Relaxed crystal structures

RbAlF4 (P4/mbm), relaxed in r2SCAN+rVV10:
{"group": "P4/mbm", "cell": {"a": 5.079, "c": 6.237}, "sites": [["Rb", "2c", 0, 0.5, 0.5], ["Al", "2a", 0, 0, 0], ["F", "4e", 0, 0, 0.2823], ["F", "4g", 0.2014, 0.7014, 0]]}

Tl2AlF5·H2O (Cmcm), no spin, relaxed in r2SCAN+rVV10:
{"group": "Cmcm", "cell": {"a": 9.731, "b": 8.08, "c": 7.469}, "sites": [["Tl", "8g", 0.2099, 0.2941, 0.25], ["Al", "4a", 0, 0, 0], ["F", "4c", 0, -0.0038, 0.25], ["F", "8e", 0.1835, 0, 0], ["F", "8f", 0, 0.2226, 0.4955], ["O", "4c", 0, 0.5389, 0.25], ["H", "8f", 0, 0.6145, 0.1475]]}

RbAlF4 (P-62m), relaxed in r2SCAN+rVV10:
{"group": "P-62m", "cell": {"a": 8.992, "c": 3.657}, "sites": [["Rb", "3f", 0.4283, 0, 0], ["Al", "3g", 0.772, 0, 0.5], ["F", "3f", 0.7823, 0, 0], ["F", "3g", 0.163, 0, 0.5], ["F", "6k", 0.1654, 0.7233, 0.5]]}

Na3AlF6 (P21/c), relaxed in r2SCAN+rVV10:
{"group": "P2_1/c", "cell": {"a": 5.308, "b": 5.552, "c": 9.267, "beta": 124.49}, "sites": [["Na", "2a", 0, 0, 0], ["Na", "4e", 0.228, 0.061, 0.7469], ["Al", "2d", 0.5, 0, 0.5], ["F", "4e", 0.1736, 0.1748, 0.4503], ["F", "4e", 0.269, 0.7286, 0.4334], ["F", "4e", 0.3898, 0.0471, 0.2784]]}
